Relaxed structures from a DFT study of W substituting for Sc at the Σ5 (310)[001] symmetric tilt grain boundary in L12 Al3Sc

They can include metastable forms and reference structures, such as a clean host or a free molecule. Learned potentials proposed many of the starting structures, and made any amorphous part.

A periodic cell (Al132Sc43W), relaxed in r2SCAN with the first 24 atoms held:
176
Lattice="8.1732 0 0 4.0866 12.923 0 0 0 29.1493" pbc="T T T"
Al 3.065 8.679 0.652
Al 7.152 8.679 0.652
Al 3.065 2.18 0.864
Al 7.152 2.18 0.864
Al 1.022 0.281 1.239
Al 5.108 0.281 1.239
Al 5.108 6.674 1.205
Al 9.195 6.674 1.205
Al 3.065 4.714 1.862
Al 7.152 4.714 1.862
Sc 7.152 11.267 1.947
Sc 11.238 11.267 1.947
Al 3.065 8.885 27.265
Al 7.152 8.885 27.265
Al 3.065 2.257 27.366
Al 7.152 2.257 27.366
Sc 5.108 10.694 28.375
Sc 9.195 10.694 28.375
Al 7.152 12.734 28.604
Al 11.238 12.734 28.604
Sc 5.108 3.984 28.725
Sc 9.195 3.984 28.725
Al 3.065 6.12 28.768
Al 7.152 6.12 28.768
Al 5.108 9.317 2.431
Al 9.194 9.317 2.433
Al 1.022 2.927 2.503
Al 5.109 2.926 2.503
Sc 3.065 7.369 3.217
Sc 7.152 7.368 3.217
Al 3.066 0.928 3.254
Al 7.151 0.929 3.256
Al 5.108 5.442 3.85
Al 9.195 5.443 3.85
Al 5.107 11.919 3.85
Al 9.194 11.919 3.85
Sc 3.065 3.533 4.534
Sc 7.152 3.533 4.538
Al 7.151 9.962 4.492
Al 11.236 9.963 4.492
Al 5.108 8.033 5.149
Al 9.194 8.033 5.149
Al 1.022 1.579 5.151
Al 5.107 1.579 5.15
Al 3.064 6.104 5.811
Al 7.15 6.104 5.812
Sc 7.15 12.558 5.786
Sc 11.236 12.562 5.789
Al 5.107 10.62 6.442
Al 9.194 10.62 6.441
Al 5.107 4.173 6.465
Al 9.194 4.173 6.465
Al 3.063 2.222 7.098
Al 7.149 2.224 7.108
Sc 3.063 8.685 7.111
Sc 7.15 8.68 7.114
Al 1.02 0.293 7.73
Al 5.106 0.293 7.729
Al 5.102 6.751 7.745
Al 9.197 6.752 7.745
Sc 3.062 4.813 8.411
Sc 7.149 4.82 8.416
Al 7.149 11.276 8.375
Al 11.235 11.276 8.378
Al 1.013 2.879 9.048
Al 5.111 2.878 9.049
Al 5.105 9.322 9.058
Al 9.194 9.322 9.058
Sc 3.062 0.936 9.672
Sc 7.149 0.923 9.687
Al 3.062 7.4 9.745
Al 7.149 7.397 9.748
Al 5.1 11.935 10.312
Al 9.197 11.934 10.31
Al 5.099 5.499 10.352
Al 9.197 5.5 10.351
Al 3.062 3.498 10.949
Sc 7.149 9.999 10.927
Sc 11.236 10.007 10.938
Al 7.149 3.473 11
Al 1.016 1.558 11.636
Al 5.106 1.559 11.635
Al 5.102 8.099 11.788
Al 9.197 8.098 11.788
Sc 7.149 6.038 12.347
Al 7.148 12.564 12.281
Sc 3.063 6.044 12.36
Al 11.235 12.536 12.386
Al 5.09 4.049 12.657
Al 9.208 4.051 12.656
Al 5.125 10.742 12.81
Al 9.173 10.744 12.811
W 3.059 2.276 13.352
Sc 7.148 2.284 13.797
Al 1.137 0.323 14.036
Al 4.985 0.326 14.035
Al 5.107 6.75 14.207
Al 9.195 6.747 14.208
Sc 7.151 8.94 14.152
Sc 3.063 9.003 14.161
Al 1.469 4.103 15.145
Al 4.671 4.106 15.148
Al 5.11 10.794 15.442
Al 9.189 10.794 15.443
Al 11.237 12.724 15.746
Al 7.151 6.244 15.777
Al 3.066 6.338 15.811
Al 7.151 12.565 15.888
Al 5.127 8.207 16.431
Al 9.178 8.207 16.43
Sc 1.08 1.639 16.531
Sc 5.051 1.64 16.531
Al 7.153 3.583 16.82
Al 7.15 9.979 17.093
Al 11.237 9.988 17.072
Al 3.066 3.555 17.284
Sc 5.119 5.513 17.744
Sc 9.185 5.514 17.741
Al 5.093 11.976 17.848
Al 9.211 11.976 17.847
Al 7.153 0.995 18.401
Al 3.066 7.463 18.424
Al 7.152 7.462 18.418
Al 3.066 0.974 18.452
Al 0.97 2.949 19.081
Al 5.162 2.949 19.082
Sc 5.103 9.376 19.12
Sc 9.2 9.375 19.12
Al 3.065 4.895 19.735
Al 7.152 4.887 19.714
Al 7.152 11.325 19.732
Al 11.238 11.337 19.726
Sc 1.019 0.354 20.367
Sc 5.113 0.354 20.366
Al 5.103 6.808 20.376
Al 9.202 6.808 20.376
Al 3.066 2.312 21.004
Al 7.152 2.304 21.023
Al 3.066 8.744 21.047
Al 7.153 8.746 21.044
Sc 5.113 4.249 21.695
Sc 9.192 4.249 21.695
Al 5.111 10.695 21.689
Al 9.195 10.694 21.689
Al 3.066 6.183 22.327
Al 7.153 6.183 22.314
Al 7.153 12.634 22.309
Al 11.239 12.635 22.308
Al 1.027 1.662 22.949
Al 5.105 1.662 22.949
Sc 5.11 8.116 22.994
Sc 9.196 8.116 22.994
Al 3.066 3.613 23.621
Al 7.153 3.615 23.625
Al 7.153 10.061 23.644
Al 11.24 10.059 23.642
Sc 9.197 12.016 24.25
Al 5.111 5.551 24.322
Al 9.193 5.552 24.322
Sc 5.109 12.017 24.251
Al 3.066 1.013 24.88
Al 7.153 1.014 24.878
Al 3.067 7.447 24.942
Al 7.154 7.448 24.942
Sc 1.022 2.956 25.488
Sc 5.109 2.956 25.488
Al 5.108 9.475 25.589
Al 9.195 9.475 25.589
Al 7.151 11.396 26.226
Al 11.238 11.396 26.226
Al 3.066 4.855 26.343
Al 7.152 4.853 26.344
Al 1.022 0.44 26.896
Al 5.108 0.44 26.896
Sc 5.108 6.895 26.945
Sc 9.195 6.895 26.944

A slab (Al132Sc43W), relaxed in r2SCAN with the first 24 atoms held:
176
Lattice="8.1732 0 0 4.0866 12.923 0 0 0 42.1" pbc="T T F"
Al 3.065 2.261 19.645
Al 7.152 2.261 19.645
Al 3.065 8.894 19.55
Al 7.152 8.894 19.55
Sc 5.108 10.706 20.662
Sc 9.195 10.706 20.662
Al 7.152 12.741 20.888
Al 11.238 12.741 20.888
Sc 5.108 3.992 20.997
Sc 9.195 3.992 20.997
Al 3.065 6.126 21.046
Al 7.152 6.126 21.046
Al 3.065 8.679 22.084
Al 7.152 8.679 22.084
Al 3.065 2.187 22.296
Al 7.152 2.187 22.296
Al 5.108 6.667 22.637
Al 9.195 6.667 22.637
Al 1.022 0.276 22.675
Al 5.108 0.276 22.675
Al 3.065 4.716 23.289
Al 7.152 4.716 23.289
Sc 7.152 11.261 23.374
Sc 11.238 11.261 23.374
Al 5.108 6.751 6.495
Al 9.195 6.751 6.495
Sc 3.065 8.953 6.646
Sc 7.151 8.952 6.646
Al 5.105 4.302 7.475
Al 9.192 4.302 7.475
Al 5.11 10.808 7.558
Al 9.197 10.808 7.558
Al 7.153 12.479 8.047
Al 11.239 12.479 8.047
Al 3.066 6.317 8.169
Al 7.153 6.317 8.169
Sc 1.024 1.64 8.606
Sc 5.111 1.64 8.606
Al 5.105 8.258 8.774
Al 9.192 8.258 8.774
Al 3.063 3.641 9.277
Al 7.15 3.641 9.277
Al 7.153 10.038 9.411
Al 11.24 10.038 9.411
Al 5.109 11.982 10.046
Al 9.196 11.982 10.046
Sc 5.109 5.612 10.134
Sc 9.195 5.612 10.134
Al 3.066 1.013 10.599
Al 7.152 1.013 10.599
Al 3.067 7.521 10.751
Al 7.153 7.521 10.751
Al 1.024 2.97 11.284
Al 5.111 2.97 11.284
Sc 5.11 9.421 11.467
Sc 9.196 9.421 11.467
Al 3.066 4.886 12.008
Al 7.153 4.886 12.008
Al 7.153 11.375 11.991
Al 11.24 11.375 11.991
Sc 1.023 0.383 12.595
Sc 5.11 0.383 12.595
Al 5.11 6.839 12.706
Al 9.196 6.839 12.706
Al 3.066 2.325 13.253
Al 7.153 2.325 13.254
Al 3.065 8.788 13.363
Al 7.151 8.788 13.363
Sc 5.11 4.254 13.964
Sc 9.196 4.254 13.964
Al 5.11 10.739 13.974
Al 9.197 10.739 13.974
Al 3.067 6.197 14.622
Al 7.153 6.197 14.622
Al 7.153 12.671 14.57
Al 11.24 12.671 14.57
Al 1.022 1.681 15.208
Al 5.109 1.681 15.208
Sc 5.109 8.146 15.29
Sc 9.196 8.146 15.29
Al 3.066 3.628 15.897
Al 7.153 3.628 15.897
Al 7.153 10.089 15.928
Al 11.239 10.09 15.928
Sc 5.109 12.041 16.529
Sc 9.196 12.041 16.529
Al 5.109 5.565 16.607
Al 9.195 5.565 16.607
Al 3.065 1.031 17.149
Al 7.152 1.031 17.149
Al 3.065 7.46 17.227
Al 7.152 7.459 17.227
Sc 1.022 2.965 17.763
Sc 5.109 2.965 17.763
Al 5.109 9.494 17.877
Al 9.196 9.495 17.877
Al 7.153 11.413 18.508
Al 11.239 11.413 18.507
Al 3.066 4.865 18.62
Al 7.153 4.865 18.621
Al 1.022 0.452 19.176
Al 5.108 0.452 19.175
Sc 5.109 6.909 19.226
Sc 9.195 6.909 19.226
Al 1.021 2.926 23.931
Al 5.108 2.927 23.93
Al 5.109 9.308 23.864
Al 9.196 9.308 23.865
Sc 3.065 7.353 24.644
Sc 7.152 7.355 24.647
Al 3.066 0.922 24.683
Al 7.152 0.923 24.683
Al 5.108 5.432 25.291
Al 9.196 5.432 25.291
Al 5.107 11.91 25.277
Al 9.198 11.909 25.279
Al 7.153 9.945 25.921
Al 11.24 9.948 25.915
Sc 3.065 3.521 25.963
Sc 7.151 3.525 25.963
Al 1.021 1.572 26.584
Al 5.109 1.572 26.584
Al 5.108 8.014 26.576
Al 9.197 8.014 26.576
Al 3.066 6.085 27.249
Sc 7.152 12.546 27.215
Sc 11.239 12.548 27.216
Al 7.152 6.088 27.254
Al 5.105 4.156 27.911
Al 9.198 4.157 27.912
Al 5.11 10.604 27.866
Al 9.194 10.604 27.866
Al 3.064 2.216 28.548
Al 7.151 2.22 28.54
Sc 3.066 8.657 28.518
Sc 7.152 8.661 28.539
Al 1.026 0.28 29.156
Al 5.107 0.28 29.157
Al 5.11 6.737 29.196
Al 9.194 6.737 29.195
Al 7.152 11.249 29.798
Al 11.238 11.251 29.788
Sc 3.066 4.816 29.882
Sc 7.152 4.807 29.88
Al 1.025 2.856 30.496
Al 5.107 2.856 30.497
Al 5.085 9.319 30.465
Al 9.22 9.319 30.465
Sc 3.065 0.893 31.111
Sc 7.153 0.91 31.087
Al 3.067 7.446 31.205
Al 7.151 7.389 31.172
Al 5.094 11.887 31.713
Al 9.212 11.887 31.713
Al 5.105 5.444 31.845
Al 9.201 5.442 31.846
W 11.24 10.069 32.182
Sc 7.152 9.945 32.352
Al 3.065 3.465 32.479
Al 7.152 3.476 32.476
Al 1.023 1.492 33.092
Al 5.11 1.491 33.093
Al 5.015 8.117 33.082
Al 9.286 8.117 33.082
Al 11.239 12.429 33.73
Sc 3.066 6.049 33.8
Sc 7.151 6.14 33.761
Al 7.152 12.399 33.813
Al 9.324 10.617 34.148
Al 4.982 10.617 34.151
Al 5.111 4.071 34.307
Al 9.193 4.071 34.308
Sc 7.152 2.127 35.041
Sc 3.066 2.084 35.06
Al 0.985 0.081 35.52
Al 5.145 0.081 35.52

A slab (Al132Sc43W), relaxed in r2SCAN with the first 24 atoms held:
176
Lattice="8.1732 0 0 4.0866 12.923 0 0 0 42.1" pbc="T T F"
Al 3.065 2.261 19.645
Al 7.152 2.261 19.645
Al 3.065 8.894 19.55
Al 7.152 8.894 19.55
Sc 5.108 10.706 20.662
Sc 9.195 10.706 20.662
Al 7.152 12.741 20.888
Al 11.238 12.741 20.888
Sc 5.108 3.992 20.997
Sc 9.195 3.992 20.997
Al 3.065 6.126 21.046
Al 7.152 6.126 21.046
Al 3.065 8.679 22.084
Al 7.152 8.679 22.084
Al 3.065 2.187 22.296
Al 7.152 2.187 22.296
Al 5.108 6.667 22.637
Al 9.195 6.667 22.637
Al 1.022 0.276 22.675
Al 5.108 0.276 22.675
Al 3.065 4.716 23.289
Al 7.152 4.716 23.289
Sc 7.152 11.261 23.374
Sc 11.238 11.261 23.374
Al 5.106 6.714 6.472
Al 9.196 6.547 6.573
Sc 2.98 8.868 6.652
Sc 7.241 8.865 6.651
Al 9.197 3.981 7.499
Al 5.101 4.252 7.462
Al 9.201 11.09 7.482
Al 5.113 10.619 7.628
Al 6.898 12.714 8.043
Al 11.502 12.719 8.045
Al 3.098 6.226 8.165
Al 7.12 6.227 8.165
Sc 5.114 1.603 8.597
Al 5.11 8.192 8.775
Al 9.196 8.234 8.758
W 1.02 1.776 9.081
Al 3.063 3.571 9.32
Al 7.152 3.577 9.319
Al 7.18 10.089 9.359
Al 11.216 10.088 9.358
Al 5.113 12.047 10.035
Al 9.198 12.014 10.035
Sc 5.109 5.577 10.145
Sc 9.197 5.571 10.122
Al 3.055 1.024 10.638
Al 7.164 1.026 10.641
Al 3.065 7.521 10.723
Al 7.157 7.523 10.724
Al 5.11 2.957 11.304
Al 1.022 2.976 11.384
Sc 5.111 9.44 11.425
Sc 9.198 9.433 11.432
Al 3.07 4.896 12.023
Al 7.15 4.898 12.025
Al 7.153 11.382 11.973
Al 11.242 11.381 11.973
Sc 1.024 0.38 12.636
Sc 5.11 0.385 12.597
Al 5.11 6.848 12.691
Al 9.197 6.846 12.694
Al 3.077 2.326 13.285
Al 7.143 2.326 13.286
Al 3.069 8.791 13.34
Al 7.151 8.789 13.34
Sc 5.108 4.267 13.976
Sc 9.197 4.254 13.967
Al 5.111 10.734 13.964
Al 9.199 10.737 13.963
Al 3.065 6.206 14.617
Al 7.155 6.206 14.617
Al 7.154 12.665 14.581
Al 11.239 12.665 14.581
Al 1.023 1.678 15.228
Al 5.11 1.678 15.213
Sc 5.11 8.147 15.282
Sc 9.197 8.15 15.282
Al 3.065 3.633 15.903
Al 7.154 3.632 15.902
Al 7.153 10.089 15.921
Al 11.24 10.089 15.92
Sc 5.11 12.036 16.532
Sc 9.196 12.039 16.53
Al 5.109 5.57 16.607
Al 9.196 5.57 16.606
Al 3.064 1.029 17.154
Al 7.153 1.03 17.154
Al 3.065 7.463 17.224
Al 7.152 7.463 17.224
Sc 1.023 2.968 17.769
Sc 5.109 2.967 17.763
Al 5.109 9.494 17.875
Al 9.196 9.494 17.873
Al 7.153 11.411 18.507
Al 11.24 11.412 18.507
Al 3.067 4.867 18.622
Al 7.152 4.867 18.621
Al 1.022 0.452 19.178
Al 5.109 0.452 19.176
Sc 5.109 6.91 19.224
Sc 9.195 6.912 19.226
Al 1.021 2.923 23.929
Al 5.107 2.923 23.929
Al 5.109 9.308 23.863
Al 9.196 9.308 23.864
Sc 3.065 7.354 24.644
Sc 7.151 7.354 24.644
Al 3.064 0.916 24.686
Al 7.151 0.916 24.686
Al 5.108 5.429 25.287
Al 9.194 5.43 25.287
Al 5.109 11.904 25.281
Al 9.196 11.904 25.281
Al 7.152 9.946 25.919
Al 11.239 9.946 25.919
Sc 3.063 3.516 25.958
Sc 7.15 3.516 25.958
Al 1.021 1.565 26.587
Al 5.107 1.565 26.586
Al 5.108 8.012 26.575
Al 9.195 8.012 26.575
Al 3.064 6.079 27.248
Al 7.15 6.079 27.248
Sc 7.152 12.541 27.221
Sc 11.239 12.541 27.221
Al 5.107 4.146 27.903
Al 9.194 4.146 27.903
Al 5.108 10.597 27.869
Al 9.195 10.597 27.869
Al 3.064 2.208 28.544
Al 7.151 2.208 28.544
Sc 3.065 8.655 28.533
Sc 7.152 8.655 28.532
Al 1.022 0.277 29.169
Al 5.109 0.277 29.169
Al 5.108 6.727 29.18
Al 9.195 6.727 29.18
Al 7.152 11.25 29.812
Al 11.239 11.25 29.812
Sc 3.065 4.791 29.866
Sc 7.151 4.791 29.866
Al 1.022 2.85 30.498
Al 5.109 2.85 30.498
Al 5.108 9.302 30.47
Al 9.195 9.301 30.469
Sc 3.065 0.908 31.114
Sc 7.152 0.908 31.114
Al 3.065 7.376 31.181
Al 7.151 7.376 31.181
Al 5.109 11.907 31.743
Al 9.196 11.907 31.743
Al 5.109 5.422 31.834
Al 9.195 5.422 31.834
Sc 7.152 9.974 32.369
Sc 11.239 9.974 32.369
Al 3.064 3.471 32.478
Al 7.151 3.472 32.478
Al 1.022 1.521 33.117
Al 5.109 1.52 33.117
Al 5.107 8.034 33.09
Al 9.194 8.034 33.09
Sc 3.064 6.076 33.779
Sc 7.151 6.076 33.779
Al 7.152 12.477 33.857
Al 11.238 12.477 33.857
Al 5.108 4.102 34.296
Al 9.195 4.102 34.297
Al 5.11 10.725 34.255
Al 9.197 10.725 34.255
Sc 3.064 2.188 35.084
Sc 7.151 2.188 35.084
Al 1.02 0.213 35.593
Al 5.107 0.213 35.593

A slab (Al132Sc43W), relaxed in r2SCAN with the first 24 atoms held:
176
Lattice="8.1732 0 0 4.0866 12.923 0 0 0 42.1" pbc="T T F"
Al 3.065 2.261 19.645
Al 7.152 2.261 19.645
Al 3.065 8.894 19.55
Al 7.152 8.894 19.55
Sc 5.108 10.706 20.662
Sc 9.195 10.706 20.662
Al 7.152 12.741 20.888
Al 11.238 12.741 20.888
Sc 5.108 3.992 20.997
Sc 9.195 3.992 20.997
Al 3.065 6.126 21.046
Al 7.152 6.126 21.046
Al 3.065 8.679 22.084
Al 7.152 8.679 22.084
Al 3.065 2.187 22.296
Al 7.152 2.187 22.296
Al 5.108 6.667 22.637
Al 9.195 6.667 22.637
Al 1.022 0.276 22.675
Al 5.108 0.276 22.675
Al 3.065 4.716 23.289
Al 7.152 4.716 23.289
Sc 7.152 11.261 23.374
Sc 11.238 11.261 23.374
Al 5.108 6.752 6.493
Al 9.195 6.752 6.495
Sc 3.064 8.955 6.645
Sc 7.152 8.955 6.645
Al 5.105 4.303 7.475
Al 9.191 4.302 7.475
Al 5.11 10.809 7.56
Al 9.197 10.809 7.561
Al 7.153 12.479 8.047
Al 11.24 12.479 8.047
Al 3.067 6.318 8.168
Al 7.153 6.318 8.168
Sc 1.024 1.639 8.606
Sc 5.111 1.639 8.605
Al 5.105 8.259 8.773
Al 9.192 8.259 8.774
Al 3.063 3.641 9.276
Al 7.15 3.641 9.276
Al 7.153 10.038 9.412
Al 11.24 10.038 9.412
Al 5.109 11.982 10.046
Al 9.196 11.982 10.046
Sc 5.109 5.613 10.133
Sc 9.195 5.613 10.133
Al 3.066 1.014 10.599
Al 7.152 1.013 10.599
Al 3.066 7.521 10.751
Al 7.153 7.521 10.751
Al 1.024 2.97 11.284
Al 5.111 2.97 11.284
Sc 5.109 9.421 11.467
Sc 9.196 9.421 11.467
Al 3.066 4.886 12.007
Al 7.153 4.886 12.007
Al 7.153 11.375 11.991
Al 11.24 11.375 11.991
Sc 1.023 0.383 12.595
Sc 5.11 0.383 12.595
Al 5.11 6.839 12.706
Al 9.196 6.839 12.706
Al 3.066 2.325 13.253
Al 7.153 2.325 13.253
Al 3.065 8.788 13.363
Al 7.151 8.788 13.363
Sc 5.109 4.254 13.964
Sc 9.196 4.254 13.964
Al 5.11 10.739 13.974
Al 9.197 10.739 13.974
Al 3.067 6.197 14.621
Al 7.153 6.197 14.622
Al 7.153 12.671 14.57
Al 11.24 12.671 14.57
Al 1.022 1.681 15.208
Al 5.109 1.681 15.208
Sc 5.109 8.146 15.29
Sc 9.196 8.146 15.29
Al 3.066 3.628 15.896
Al 7.152 3.628 15.896
Al 7.152 10.09 15.928
Al 11.239 10.09 15.928
Sc 5.109 12.042 16.53
Sc 9.196 12.041 16.53
Al 5.109 5.565 16.607
Al 9.195 5.565 16.607
Al 3.065 1.032 17.148
Al 7.152 1.032 17.149
Al 3.065 7.459 17.227
Al 7.152 7.46 17.227
Sc 1.022 2.965 17.763
Sc 5.109 2.965 17.763
Al 5.109 9.494 17.877
Al 9.195 9.494 17.877
Al 7.153 11.413 18.508
Al 11.239 11.413 18.507
Al 3.066 4.864 18.62
Al 7.153 4.864 18.621
Al 1.022 0.453 19.176
Al 5.108 0.453 19.176
Sc 5.109 6.909 19.226
Sc 9.195 6.909 19.226
Al 1.02 2.922 23.929
Al 5.108 2.922 23.928
Al 5.109 9.309 23.865
Al 9.196 9.309 23.865
Sc 3.065 7.359 24.647
Sc 7.152 7.358 24.646
Al 3.064 0.915 24.683
Al 7.151 0.916 24.685
Al 5.109 5.435 25.283
Al 9.194 5.435 25.283
Al 5.108 11.903 25.282
Al 9.196 11.903 25.281
Al 7.152 9.946 25.923
Al 11.238 9.949 25.924
Sc 3.064 3.522 25.953
Sc 7.15 3.522 25.958
Al 1.02 1.563 26.574
Al 5.108 1.563 26.574
Al 5.109 8.019 26.583
Al 9.195 8.019 26.583
Al 3.065 6.093 27.249
Sc 7.152 12.537 27.218
Sc 11.238 12.537 27.225
Al 7.151 6.09 27.25
Al 5.108 4.159 27.891
Al 9.193 4.158 27.891
Al 5.11 10.595 27.875
Al 9.194 10.595 27.876
Al 3.064 2.213 28.516
Al 7.151 2.211 28.526
Sc 3.065 8.666 28.551
Sc 7.152 8.658 28.551
Al 1.022 0.273 29.154
Al 5.109 0.272 29.155
Al 5.107 6.737 29.197
Al 9.196 6.736 29.198
Sc 3.065 4.801 29.846
Al 7.152 11.247 29.82
Al 11.238 11.246 29.838
Sc 7.152 4.807 29.857
Al 1.012 2.864 30.451
Al 5.12 2.864 30.45
Al 5.106 9.294 30.508
Al 9.198 9.294 30.508
Sc 3.065 0.924 31.084
Sc 7.153 0.912 31.101
Al 3.065 7.386 31.206
Al 7.153 7.37 31.22
Al 5.103 11.899 31.748
Al 9.203 11.9 31.747
Al 5.107 5.424 31.837
Al 9.199 5.425 31.837
Al 3.064 3.511 32.36
Al 7.151 3.467 32.444
Sc 7.153 9.969 32.395
Sc 11.239 9.98 32.44
Al 1.001 1.533 32.997
Al 5.13 1.535 32.996
Al 5.117 8.019 33.143
Al 9.185 8.018 33.14
Al 7.152 12.486 33.712
Sc 7.152 5.971 33.812
Sc 3.066 6.068 33.79
Al 11.24 12.521 33.931
Al 5.125 10.788 34.299
Al 9.182 10.79 34.299
Al 4.996 4.009 34.356
Al 9.308 4.011 34.358
W 3.064 2.08 34.517
Sc 7.153 2.234 35.027
Al 1.224 0.392 35.499
Al 4.905 0.395 35.497
